Relaxed structures: CuAu(101) on Mo2N(100) (anti-anatase structure)

The metal film is strained to fit the substrate, and the learned potential PET-MAD placed it. DFT then relaxed the substrate's upper half and the film's two nearest planes, with the rest of the film rigid.

The interface (32 Au, 32 Cu, 48 Mo and 24 N atoms), relaxed in r2SCAN+rVV10:
136
Lattice="4.2477 7.9034 0 -8.4955 7.9034 0 0 0 26.7359" pbc="T T F"
N -2.124 2.104 5.5
N -4.247 7.781 5.5
N 0.001 7.781 5.5
N -6.372 10.008 5.5
N -2.124 10.008 5.5
N -4.247 15.684 5.5
Mo 0 1.969 5.732
Mo -2.123 4.14 5.71
Mo 2.125 4.14 5.71
Mo -4.247 5.746 5.711
Mo 0.001 5.746 5.711
Mo -6.37 7.918 5.732
Mo -2.123 7.918 5.732
Mo 2.125 7.918 5.732
Mo -4.248 9.873 5.732
Mo 0 9.873 5.732
Mo -2.123 12.043 5.71
Mo -4.247 13.65 5.711
Mo 0 0.11 7.729
Mo 0 3.841 7.729
N -2.124 3.952 7.729
N 2.124 3.952 7.729
N -4.248 5.928 7.729
N 0 5.927 7.729
Mo -6.372 6.038 7.729
Mo -2.124 6.038 7.729
Mo 2.124 6.038 7.729
Mo -4.248 8.014 7.729
Mo 0 8.014 7.729
Mo -6.372 9.769 7.729
Mo -2.124 9.769 7.729
Mo 2.124 9.769 7.729
Mo -4.248 11.745 7.729
Mo 0 11.745 7.729
N -2.124 11.855 7.729
N -4.248 13.831 7.729
N 0 0.035 9.919
Mo -0.005 2.138 9.89
Mo -2.127 4.039 9.906
Mo 2.132 4.034 9.929
Mo -4.24 5.818 9.908
Mo -0.005 5.843 9.928
Mo -6.373 7.729 9.881
Mo -2.125 7.744 9.877
Mo 2.13 7.744 9.891
N -4.247 7.923 9.862
N 0.001 7.933 9.884
N -6.369 9.846 9.88
N 2.125 9.846 9.92
N -2.123 9.866 9.869
Mo -4.241 10.045 9.873
Mo 0.002 10.048 9.892
Mo -2.13 11.969 9.919
Mo -4.243 13.748 9.918
N -2.111 3.858 11.926
Mo 0.001 3.933 11.906
Mo -2.133 5.939 11.937
N -4.242 5.978 11.938
Mo 2.126 5.95 11.914
Mo -4.212 8.034 11.942
Mo -4.237 11.853 11.946
N -4.26 13.945 11.949
Mo 0.038 0.191 12.049
Mo -6.356 5.976 11.97
Mo -0.075 8.091 11.968
Mo -6.303 9.702 11.952
Mo -2.163 9.725 11.963
Mo 2.097 9.719 12.048
N -2.129 11.792 11.955
Mo -0.013 11.809 11.972
N 0.002 6.026 12.075
N -6.37 11.76 12.08
Cu -4.254 9.842 13.838
Cu -2.181 7.859 13.852
Cu -0.084 5.898 14.175
Cu -6.392 11.755 14.163
Cu 3.125 8.806 14.31
Cu 0.952 10.855 14.328
Cu -3.206 14.703 14.35
Cu -1.122 12.795 14.434
Au -7.027 9.278 14.543
Au -0.601 3.384 14.589
Au -2.727 5.422 14.649
Au 2.6 6.34 14.632
Au -4.875 7.409 14.591
Au 0.55 8.378 14.584
Au -1.605 10.273 14.631
Au -3.755 12.241 14.679
Au -1.136 6.873 16.537
Au -3.27 8.819 16.534
Au -5.403 10.763 16.54
Au 0.974 4.859 16.573
Au 4.151 7.812 16.647
Au 2.066 9.817 16.636
Au -0.06 11.783 16.669
Au -2.226 13.747 16.684
Cu 0.494 2.389 16.83
Cu -1.629 4.399 16.841
Cu -3.798 6.38 16.839
Cu 1.516 7.345 16.846
Cu -5.915 8.33 16.84
Cu -0.562 9.313 16.859
Cu -2.686 11.263 16.857
Cu -4.861 13.243 16.855
Au -0.928 3.025 18.958
Cu 1.727 3.519 18.958
Au -3.051 5.001 18.958
Cu -0.397 5.495 18.958
Au 2.258 5.989 18.958
Au -5.175 6.977 18.958
Cu -2.52 7.471 18.958
Au 0.134 7.965 18.958
Cu 2.789 8.459 18.958
Au -7.299 8.953 18.958
Cu -4.644 9.447 18.958
Au -1.99 9.941 18.958
Cu 0.665 10.435 18.958
Au -4.113 11.916 18.958
Cu -1.459 12.41 18.958
Cu -3.582 14.386 18.958
Cu -0.205 1.721 21.174
Cu -2.329 3.697 21.174
Au 0.326 4.191 21.174
Cu -4.453 5.673 21.174
Au -1.798 6.167 21.174
Cu 0.857 6.661 21.174
Au 3.512 7.155 21.174
Cu -6.577 7.649 21.174
Au -3.922 8.143 21.174
Cu -1.267 8.637 21.174
Au 1.388 9.131 21.174
Au -6.046 10.119 21.174
Cu -3.391 10.613 21.174
Au -0.736 11.107 21.174
Cu -5.515 12.589 21.174
Au -2.86 13.083 21.174

The substrate's slab alone (48 Mo and 24 N atoms), relaxed in r2SCAN+rVV10:
72
Lattice="4.2477 7.9034 0 -8.4955 7.9034 0 0 0 26.7359" pbc="T T F"
N -2.124 2.104 5.5
N -4.247 7.781 5.5
N 0.001 7.781 5.5
N -6.372 10.008 5.5
N -2.124 10.008 5.5
N -4.247 15.684 5.5
Mo 0 1.969 5.732
Mo -2.123 4.14 5.71
Mo 2.125 4.14 5.71
Mo -4.247 5.746 5.711
Mo 0.001 5.746 5.711
Mo -6.37 7.918 5.732
Mo -2.123 7.918 5.732
Mo 2.125 7.918 5.732
Mo -4.248 9.873 5.732
Mo 0 9.873 5.732
Mo -2.123 12.043 5.71
Mo -4.247 13.65 5.711
Mo 0 0.11 7.729
Mo 0 3.841 7.729
N -2.124 3.952 7.729
N 2.124 3.952 7.729
N -4.248 5.928 7.729
N 0 5.927 7.729
Mo -6.372 6.038 7.729
Mo -2.124 6.038 7.729
Mo 2.124 6.038 7.729
Mo -4.248 8.014 7.729
Mo 0 8.014 7.729
Mo -6.372 9.769 7.729
Mo -2.124 9.769 7.729
Mo 2.124 9.769 7.729
Mo -4.248 11.745 7.729
Mo 0 11.745 7.729
N -2.124 11.855 7.729
N -4.248 13.831 7.729
Mo -6.382 7.7 9.849
Mo -2.134 7.7 9.849
Mo 2.114 7.7 9.849
N -0.02 0.021 9.885
Mo 0.01 2.174 9.852
Mo -2.126 4.043 9.921
Mo 2.122 4.043 9.921
Mo -4.246 5.832 9.92
Mo 0.002 5.832 9.92
N -4.268 7.924 9.885
N -0.02 7.924 9.885
N -6.351 9.853 9.882
N -2.103 9.853 9.882
N 2.144 9.853 9.882
Mo -4.237 10.078 9.852
Mo 0.01 10.078 9.852
Mo -2.126 11.947 9.921
Mo -4.246 13.736 9.92
Mo 0.005 0.207 11.887
Mo -4.246 3.963 11.903
Mo 0.001 3.963 11.903
Mo -2.125 5.925 11.902
Mo 2.122 5.925 11.902
Mo -4.243 8.11 11.887
Mo 0.005 8.11 11.887
Mo -6.377 9.69 11.881
Mo -2.13 9.69 11.881
Mo 2.118 9.69 11.881
Mo -4.246 11.867 11.903
Mo -2.125 13.829 11.902
N -2.118 3.825 12.132
N -4.254 6.067 12.125
N -0.006 6.067 12.125
N -6.366 11.728 12.132
N -2.118 11.728 12.131
N -4.254 13.971 12.125

The strained film alone (32 Au and 32 Cu atoms), relaxed in r2SCAN+rVV10:
64
Lattice="4.2477 7.9034 0 -8.4955 7.9034 0 0 0 26.7359" pbc="T T F"
Au -0.939 2.954 14.312
Au -3.062 4.93 14.312
Au 2.247 5.918 14.312
Au -5.186 6.906 14.312
Au 0.123 7.893 14.312
Au -7.31 8.881 14.312
Au -2.001 9.869 14.312
Au -4.124 11.845 14.312
Cu 1.728 3.451 14.384
Cu -0.396 5.427 14.384
Cu -2.52 7.402 14.384
Cu 2.79 8.39 14.384
Cu -4.644 9.378 14.384
Cu 0.666 10.366 14.384
Cu -1.458 12.342 14.384
Cu -3.582 14.318 14.384
Cu 0.027 1.861 16.55
Cu -2.097 3.837 16.55
Au 0.562 4.331 16.613
Cu -4.221 5.813 16.55
Au -1.562 6.307 16.613
Cu 1.089 6.801 16.55
Au 3.747 7.295 16.613
Cu -6.344 7.789 16.55
Au -3.686 8.283 16.613
Cu -1.035 8.777 16.55
Au 1.624 9.27 16.613
Au -5.81 10.258 16.613
Cu -3.159 10.752 16.55
Au -0.5 11.246 16.613
Cu -5.282 12.728 16.55
Au -2.624 13.222 16.613
Au -1.071 2.815 18.804
Cu 1.584 3.309 18.804
Au -3.194 4.791 18.804
Cu -0.54 5.284 18.804
Au 2.115 5.778 18.804
Au -5.318 6.766 18.804
Cu -2.663 7.26 18.804
Au -0.009 7.754 18.804
Cu 2.646 8.248 18.804
Au -7.442 8.742 18.804
Cu -4.787 9.236 18.804
Au -2.133 9.73 18.804
Cu 0.522 10.224 18.804
Au -4.256 11.706 18.804
Cu -1.602 12.2 18.804
Cu -3.725 14.176 18.804
Cu -0.348 1.511 21.02
Cu -2.472 3.487 21.02
Au 0.183 3.981 21.02
Cu -4.596 5.463 21.02
Au -1.941 5.957 21.02
Cu 0.714 6.451 21.02
Au 3.369 6.945 21.02
Cu -6.72 7.438 21.02
Au -4.065 7.932 21.02
Cu -1.41 8.426 21.02
Au 1.245 8.92 21.02
Au -6.189 9.908 21.02
Cu -3.534 10.402 21.02
Au -0.879 10.896 21.02
Cu -5.658 12.378 21.02
Au -3.003 12.872 21.02
